Relaxed structures: P6/mmm SrPd5(0001) on Fm-3m Cu(100)

4 cells of SrPd5(0001) on 15 of Cu(100), with [2-1-10] along [03-5]; the film is strained by −0.6% and −4.4% in the plane and +2.3% along its normal. The learned potential PET-MAD placed the film on the substrate, for up to three pairs of terminations. DFT then relaxed up to 6 Å on each side of the interface, with the rest of the substrate held and the rest of the film rigid, and the same atoms of each slab alone.

The interface (105 Cu, 60 Pd and 12 Sr atoms), relaxed in r2SCAN+rVV10:
177
Lattice="2.5239 10.0957 0 -10.0957 -2.5239 0 0 0 38.4" pbc="T T F"
Cu -7.572 -0.001 7.367
Cu -5.048 -0.001 7.367
Cu -2.524 -0.001 7.367
Cu -7.572 2.523 7.367
Cu -5.048 2.523 7.367
Cu -2.524 2.523 7.367
Cu 0 2.523 7.367
Cu -7.572 5.047 7.367
Cu -5.048 5.047 7.367
Cu -2.524 5.047 7.367
Cu 0 5.047 7.367
Cu -5.048 7.57 7.367
Cu -2.524 7.57 7.367
Cu 0 7.571 7.367
Cu 2.524 10.094 7.367
Cu -8.834 -1.263 9.085
Cu -6.311 -1.263 9.085
Cu -8.834 1.261 9.085
Cu -6.31 1.261 9.085
Cu -3.787 1.261 9.085
Cu -1.263 1.261 9.085
Cu -6.311 3.784 9.085
Cu -3.787 3.784 9.085
Cu -1.263 3.784 9.085
Cu -6.311 6.308 9.085
Cu -3.787 6.308 9.085
Cu -1.263 6.308 9.085
Cu 1.261 6.308 9.085
Cu -1.263 8.832 9.085
Cu 1.261 8.832 9.085
Cu -7.571 0.001 10.863
Cu -5.047 0.001 10.863
Cu -2.523 0.001 10.863
Cu 0.001 0.001 10.863
Cu -7.571 2.525 10.863
Cu -5.047 2.525 10.863
Cu -2.523 2.525 10.863
Cu 0.001 2.525 10.863
Cu -7.571 5.049 10.863
Cu -5.047 5.049 10.863
Cu -2.523 5.049 10.863
Cu 0.001 5.049 10.863
Cu -5.047 7.573 10.863
Cu -2.523 7.573 10.863
Cu 0.001 7.573 10.863
Cu -8.834 -1.262 12.617
Cu -6.31 -1.262 12.617
Cu -8.834 1.262 12.617
Cu -6.31 1.262 12.617
Cu -3.786 1.262 12.617
Cu -1.262 1.262 12.617
Cu -6.31 3.786 12.617
Cu -3.786 3.786 12.617
Cu -1.262 3.786 12.617
Cu -6.31 6.31 12.617
Cu -3.786 6.31 12.617
Cu -1.262 6.31 12.617
Cu 1.262 6.31 12.617
Cu -1.262 8.834 12.617
Cu 1.262 8.834 12.617
Cu -10.077 -2.508 14.414
Cu -7.571 0 14.401
Cu -5.052 -0.01 14.405
Cu -2.515 0.003 14.397
Cu -7.574 2.524 14.416
Cu -5.065 2.507 14.415
Cu -2.532 2.519 14.397
Cu 0.006 2.533 14.404
Cu -5.052 5.04 14.403
Cu -2.532 5.04 14.405
Cu -7.566 5.055 14.403
Cu 0.006 5.053 14.403
Cu -5.044 7.571 14.416
Cu -2.528 7.566 14.403
Cu 0.01 7.579 14.405
Cu -6.301 -1.285 16.222
Cu -8.803 -1.207 16.193
Cu -6.337 1.206 16.195
Cu -3.777 1.224 16.195
Cu -8.839 1.283 16.221
Cu -1.269 1.298 16.194
Cu -3.82 3.746 16.171
Cu -6.335 3.8 16.207
Cu -1.262 3.785 16.163
Cu -6.281 6.295 16.206
Cu -3.793 6.29 16.195
Cu -1.261 6.308 16.169
Cu 1.272 6.328 16.194
Cu -1.259 8.832 16.163
Cu 1.299 8.872 16.171
Cu -2.545 4.97 17.841
Cu 0.026 7.644 17.84
Cu -10.03 -2.439 17.852
Cu -5.11 2.438 17.854
Cu -4.98 -0.108 17.984
Cu -2.478 0.038 18.001
Cu -7.596 2.541 17.96
Cu -2.566 2.482 17.999
Cu -0.064 2.628 17.981
Cu -5.043 4.979 18.045
Cu -7.571 5.116 18.043
Cu -0.05 5.132 17.99
Cu -2.471 7.484 17.989
Cu -5.021 7.554 17.959
Cu -7.571 -0.002 18.066
Pd -1.42 3.897 19.835
Pd -1.096 8.712 19.833
Pd -6.345 -1.48 19.904
Pd -9.126 -1.166 19.853
Pd -6.017 1.164 19.851
Pd -8.793 1.475 19.904
Pd -4.085 3.375 19.86
Pd 1.572 9.239 19.86
Pd -6.713 3.735 20.01
Pd -3.241 5.989 19.955
Pd -5.892 6.363 20.015
Pd 0.733 6.625 19.951
Sr -2.514 1.252 21.769
Pd -9.747 -2.266 22.12
Pd -4.747 -0.766 22.098
Pd -5.373 2.251 22.118
Pd -8.334 2.917 22.136
Pd -0.284 3.272 22.097
Pd -3.268 4.252 22.149
Pd -4.261 7.168 22.139
Pd 0.779 8.346 22.15
Sr -1.249 6.303 22.401
Sr -7.562 -0.006 22.533
Sr -6.293 5.04 22.713
Pd -4.997 0.652 24.371
Pd -0.024 1.855 24.372
Pd -6.908 2.507 24.422
Pd -4.358 3.147 24.408
Pd -1.851 3.756 24.369
Pd 0.658 4.384 24.393
Pd -3.736 5.687 24.418
Pd 1.24 6.915 24.42
Pd -5.684 7.572 24.423
Pd -3.155 8.218 24.396
Pd -0.645 8.846 24.367
Pd 1.862 9.454 24.409
Pd -9.663 -2.114 26.639
Pd -4.615 -0.852 26.639
Sr -7.558 -0.01 26.597
Sr -2.51 1.252 26.597
Pd -5.453 2.096 26.639
Pd -8.401 2.934 26.639
Pd -0.405 3.358 26.639
Pd -3.353 4.196 26.639
Sr -6.296 5.038 26.597
Sr -1.248 6.3 26.597
Pd -4.191 7.144 26.639
Pd 0.857 8.406 26.639
Pd -5.034 0.622 28.865
Pd 0.014 1.884 28.865
Pd -6.926 2.514 28.865
Pd -4.402 3.145 28.863
Pd -1.879 3.776 28.865
Pd 0.646 4.407 28.863
Pd -3.772 5.67 28.865
Pd 1.276 6.932 28.865
Pd -5.664 7.562 28.865
Pd -3.14 8.193 28.863
Pd -0.617 8.824 28.865
Pd 1.908 9.455 28.863
Sr -7.558 -0.006 30.862
Sr -2.51 1.256 30.862
Sr -6.296 5.042 30.862
Sr -1.248 6.304 30.862
Pd -9.675 -2.124 31.123
Pd -4.627 -0.862 31.123
Pd -5.44 2.115 31.124
Pd -8.413 2.924 31.123
Pd -0.392 3.377 31.124
Pd -3.365 4.186 31.123
Pd -4.178 7.163 31.124
Pd 0.87 8.425 31.124

The strained slab of P6/mmm SrPd5(0001) alone (60 Pd and 12 Sr atoms), relaxed in r2SCAN+rVV10:
72
Lattice="2.5239 10.0957 0 -10.0957 -2.5239 0 0 0 25.6" pbc="T T F"
Pd -4.398 3.143 7.219
Pd 0.65 4.406 7.219
Pd -3.137 8.192 7.219
Pd 1.91 9.454 7.219
Pd -5.025 0.618 7.271
Pd 0.023 1.88 7.27
Pd -6.921 2.509 7.27
Pd -1.873 3.771 7.271
Pd -3.764 5.666 7.27
Pd 1.285 6.928 7.271
Pd -5.659 7.556 7.271
Pd -0.612 8.818 7.27
Sr -7.551 -0.014 9.34
Sr -2.503 1.249 9.34
Sr -6.291 5.034 9.339
Sr -1.242 6.296 9.339
Pd -9.673 -2.134 9.479
Pd -4.624 -0.873 9.479
Pd -5.431 2.108 9.479
Pd -8.41 2.913 9.479
Pd -0.382 3.369 9.479
Pd -3.363 4.176 9.479
Pd -4.168 7.154 9.479
Pd 0.879 8.418 9.479
Pd -5.027 0.617 11.676
Pd 0.02 1.879 11.676
Pd -6.921 2.509 11.676
Pd -4.397 3.142 11.697
Pd -1.873 3.772 11.676
Pd 0.65 4.404 11.697
Pd -3.766 5.665 11.676
Pd 1.282 6.927 11.676
Pd -5.659 7.558 11.676
Pd -3.135 8.189 11.697
Pd -0.611 8.819 11.676
Pd 1.912 9.451 11.697
Pd -9.657 -2.119 13.913
Pd -4.609 -0.858 13.913
Sr -7.552 -0.015 13.87
Sr -2.504 1.247 13.87
Pd -5.447 2.091 13.912
Pd -8.395 2.928 13.913
Pd -0.399 3.353 13.912
Pd -3.347 4.19 13.913
Sr -6.29 5.033 13.87
Sr -1.242 6.295 13.87
Pd -4.185 7.139 13.912
Pd 0.862 8.401 13.912
Pd -5.028 0.617 16.139
Pd 0.02 1.879 16.139
Pd -6.921 2.509 16.138
Pd -4.396 3.14 16.137
Pd -1.873 3.771 16.138
Pd 0.652 4.402 16.137
Pd -3.766 5.665 16.139
Pd 1.282 6.927 16.139
Pd -5.659 7.557 16.138
Pd -3.134 8.188 16.137
Pd -0.611 8.819 16.138
Pd 1.914 9.45 16.137
Sr -7.552 -0.011 18.136
Sr -2.504 1.251 18.136
Sr -6.29 5.037 18.136
Sr -1.242 6.299 18.136
Pd -9.669 -2.13 18.397
Pd -4.621 -0.868 18.397
Pd -5.434 2.11 18.397
Pd -8.407 2.918 18.397
Pd -0.386 3.372 18.397
Pd -3.359 4.18 18.397
Pd -4.172 7.158 18.397
Pd 0.876 8.42 18.397

The interface (105 Cu, 60 Pd and 12 Sr atoms), relaxed in r2SCAN+rVV10:
177
Lattice="2.5239 10.0957 0 -10.0957 -2.5239 0 0 0 38.4" pbc="T T F"
Cu -7.572 -0.001 7.266
Cu -5.048 -0.001 7.266
Cu -2.524 -0.001 7.266
Cu -7.572 2.523 7.266
Cu -5.048 2.523 7.266
Cu -2.524 2.523 7.266
Cu 0 2.523 7.266
Cu -7.572 5.047 7.266
Cu -5.048 5.047 7.266
Cu -2.524 5.047 7.266
Cu 0 5.047 7.266
Cu -5.048 7.57 7.266
Cu -2.524 7.57 7.266
Cu 0 7.571 7.266
Cu 2.524 10.094 7.266
Cu -8.834 -1.263 8.984
Cu -6.311 -1.263 8.984
Cu -8.834 1.261 8.984
Cu -6.31 1.261 8.984
Cu -3.787 1.261 8.984
Cu -1.263 1.261 8.984
Cu -6.311 3.784 8.984
Cu -3.787 3.784 8.984
Cu -1.263 3.784 8.984
Cu -6.311 6.308 8.984
Cu -3.787 6.308 8.984
Cu -1.263 6.308 8.984
Cu 1.261 6.308 8.984
Cu -1.263 8.832 8.984
Cu 1.261 8.832 8.984
Cu -7.571 0.001 10.762
Cu -5.047 0.001 10.762
Cu -2.523 0.001 10.762
Cu 0.001 0.001 10.762
Cu -7.571 2.525 10.762
Cu -5.047 2.525 10.762
Cu -2.523 2.525 10.762
Cu 0.001 2.525 10.762
Cu -7.571 5.049 10.762
Cu -5.047 5.049 10.762
Cu -2.523 5.049 10.762
Cu 0.001 5.049 10.762
Cu -5.047 7.573 10.762
Cu -2.523 7.573 10.762
Cu 0.001 7.573 10.762
Cu -8.834 -1.262 12.516
Cu -6.31 -1.262 12.516
Cu -8.834 1.262 12.516
Cu -6.31 1.262 12.516
Cu -3.786 1.262 12.516
Cu -1.262 1.262 12.516
Cu -6.31 3.786 12.516
Cu -3.786 3.786 12.516
Cu -1.262 3.786 12.516
Cu -6.31 6.31 12.516
Cu -3.786 6.31 12.516
Cu -1.262 6.31 12.516
Cu 1.262 6.31 12.516
Cu -1.262 8.834 12.516
Cu 1.262 8.834 12.516
Cu -7.536 0.036 14.31
Cu -5.027 0.006 14.32
Cu -2.537 -0.016 14.299
Cu 0 0 14.286
Cu -7.566 2.546 14.32
Cu -5.032 2.54 14.304
Cu -2.514 2.514 14.302
Cu 0.016 2.537 14.299
Cu -7.589 5.036 14.3
Cu -2.54 5.032 14.304
Cu -0.006 5.027 14.32
Cu -5.058 5.058 14.302
Cu -0.036 7.536 14.31
Cu -5.036 7.589 14.3
Cu -2.546 7.566 14.32
Cu -8.785 -1.211 16.015
Cu 1.211 8.785 16.015
Cu -6.274 -1.214 16.13
Cu -1.235 1.235 16.058
Cu -8.787 1.299 16.13
Cu -3.712 1.254 16.121
Cu -6.219 1.354 16.081
Cu -1.253 3.712 16.122
Cu -3.786 3.786 16.08
Cu -6.317 3.86 16.121
Cu -1.353 6.22 16.081
Cu -6.337 6.338 16.058
Cu -3.86 6.318 16.122
Cu 1.214 6.274 16.13
Cu -1.299 8.787 16.13
Cu -0.001 0 17.696
Cu -7.349 0.226 17.835
Cu -0.225 7.35 17.836
Cu -2.405 -0.258 17.893
Cu -4.888 0.104 17.917
Cu -2.384 2.384 17.904
Cu 0.259 2.404 17.893
Cu -7.468 2.687 17.918
Cu -4.914 2.656 17.894
Cu -2.656 4.915 17.895
Cu -0.102 4.889 17.917
Cu -7.833 5.168 17.89
Cu -5.189 5.189 17.907
Cu -2.687 7.47 17.918
Cu -5.169 7.834 17.891
Pd -6.034 1.544 19.828
Pd -1.542 6.037 19.828
Pd -3.151 0.966 19.89
Pd -0.965 3.155 19.888
Pd -6.617 4.435 19.894
Pd -4.431 6.617 19.892
Pd -8.127 -0.55 19.978
Pd 0.555 8.13 19.977
Sr -5.05 -1.258 20.63
Sr -0.005 0.009 20.603
Sr -3.791 3.791 20.618
Sr 1.26 5.053 20.63
Pd -6.973 0.608 22.247
Pd -1.931 1.934 22.216
Pd -5.648 5.651 22.218
Pd -0.605 6.976 22.246
Pd -2.52 -0.591 22.289
Pd -4.454 1.257 22.291
Pd 0.594 2.523 22.289
Pd -6.323 3.128 22.292
Pd -1.255 4.456 22.29
Pd -8.173 5.062 22.292
Pd -3.125 6.326 22.291
Pd -5.059 8.176 22.291
Pd -7.99 -0.406 24.514
Pd -2.932 0.876 24.509
Pd -5.919 1.663 24.518
Pd -0.874 2.936 24.509
Pd -6.705 4.649 24.51
Pd -1.66 5.922 24.518
Pd -4.646 6.708 24.51
Pd 0.409 7.993 24.514
Sr -5.052 -1.255 24.639
Sr -0.003 0.006 24.627
Sr -3.789 3.792 24.636
Sr 1.258 5.055 24.64
Pd -7.578 -1.886 26.76
Pd -2.53 -0.625 26.76
Pd -6.942 0.636 26.754
Pd -4.42 1.269 26.76
Pd -1.894 1.898 26.754
Pd 0.628 2.531 26.76
Pd -6.316 3.161 26.76
Pd -1.268 4.423 26.76
Pd -5.68 5.684 26.754
Pd -3.158 6.317 26.76
Pd -0.632 6.946 26.754
Pd 1.89 7.579 26.76
Sr -5.048 -1.252 29.033
Pd -7.983 -0.401 28.973
Sr 0 0.01 29.033
Pd -2.935 0.861 28.973
Pd -5.898 1.683 28.973
Pd -0.85 2.945 28.973
Sr -3.786 3.795 29.033
Pd -6.721 4.647 28.973
Sr 1.262 5.057 29.033
Pd -1.673 5.909 28.973
Pd -4.636 6.731 28.973
Pd 0.412 7.993 28.973
Pd -7.576 -1.883 31.203
Pd -2.528 -0.621 31.203
Pd -6.945 0.641 31.242
Pd -4.421 1.27 31.205
Pd -1.897 1.903 31.242
Pd 0.626 2.532 31.205
Pd -6.314 3.165 31.203
Pd -1.266 4.427 31.203
Pd -5.683 5.689 31.242
Pd -3.159 6.318 31.205
Pd -0.635 6.951 31.242
Pd 1.888 7.58 31.205

The strained slab of P6/mmm SrPd5(0001) alone (60 Pd and 12 Sr atoms), relaxed in r2SCAN+rVV10:
72
Lattice="2.5239 10.0957 0 -10.0957 -2.5239 0 0 0 25.6" pbc="T T F"
Pd -7.985 -0.393 7.181
Pd -2.931 0.862 7.181
Pd -5.909 1.68 7.181
Pd -0.856 2.937 7.181
Pd -6.718 4.649 7.181
Pd -1.676 5.916 7.181
Pd -4.64 6.722 7.181
Pd 0.401 7.991 7.181
Sr -5.054 -1.25 7.462
Sr -0.001 0.008 7.46
Sr -3.788 3.793 7.461
Sr 1.255 5.06 7.462
Pd -7.576 -1.884 9.453
Pd -2.528 -0.622 9.456
Pd -6.945 0.64 9.461
Pd -4.421 1.271 9.454
Pd -1.897 1.902 9.461
Pd 0.627 2.533 9.457
Pd -6.314 3.164 9.456
Pd -1.266 4.426 9.454
Pd -5.683 5.688 9.461
Pd -3.159 6.319 9.457
Pd -0.635 6.95 9.461
Pd 1.889 7.581 9.454
Sr -5.052 -1.254 11.729
Pd -7.99 -0.406 11.685
Sr -0.006 0.009 11.728
Pd -2.943 0.858 11.685
Pd -5.9 1.684 11.685
Pd -0.854 2.947 11.685
Sr -3.791 3.795 11.728
Pd -6.729 4.644 11.685
Sr 1.258 5.056 11.727
Pd -1.679 5.904 11.685
Pd -4.64 6.733 11.685
Pd 0.409 7.994 11.685
Pd -7.58 -1.885 13.915
Pd -2.532 -0.623 13.915
Pd -6.943 0.638 13.909
Pd -4.421 1.27 13.915
Pd -1.895 1.899 13.909
Pd 0.627 2.532 13.915
Pd -6.317 3.163 13.915
Pd -1.27 4.425 13.915
Pd -5.681 5.685 13.909
Pd -3.159 6.318 13.915
Pd -0.633 6.947 13.909
Pd 1.889 7.58 13.915
Pd -7.984 -0.4 16.128
Pd -2.937 0.862 16.128
Pd -5.899 1.684 16.128
Pd -0.852 2.946 16.128
Pd -6.722 4.648 16.128
Pd -1.675 5.91 16.128
Pd -4.638 6.732 16.128
Pd 0.41 7.994 16.128
Sr -5.049 -1.251 16.188
Sr -0.001 0.011 16.188
Sr -3.787 3.797 16.188
Sr 1.261 5.059 16.188
Pd -7.577 -1.882 18.358
Pd -2.53 -0.62 18.358
Pd -6.946 0.643 18.396
Pd -4.423 1.271 18.36
Pd -1.898 1.905 18.396
Pd 0.625 2.533 18.36
Pd -6.315 3.166 18.358
Pd -1.268 4.428 18.358
Pd -5.684 5.69 18.396
Pd -3.161 6.319 18.36
Pd -0.636 6.952 18.396
Pd 1.887 7.581 18.36
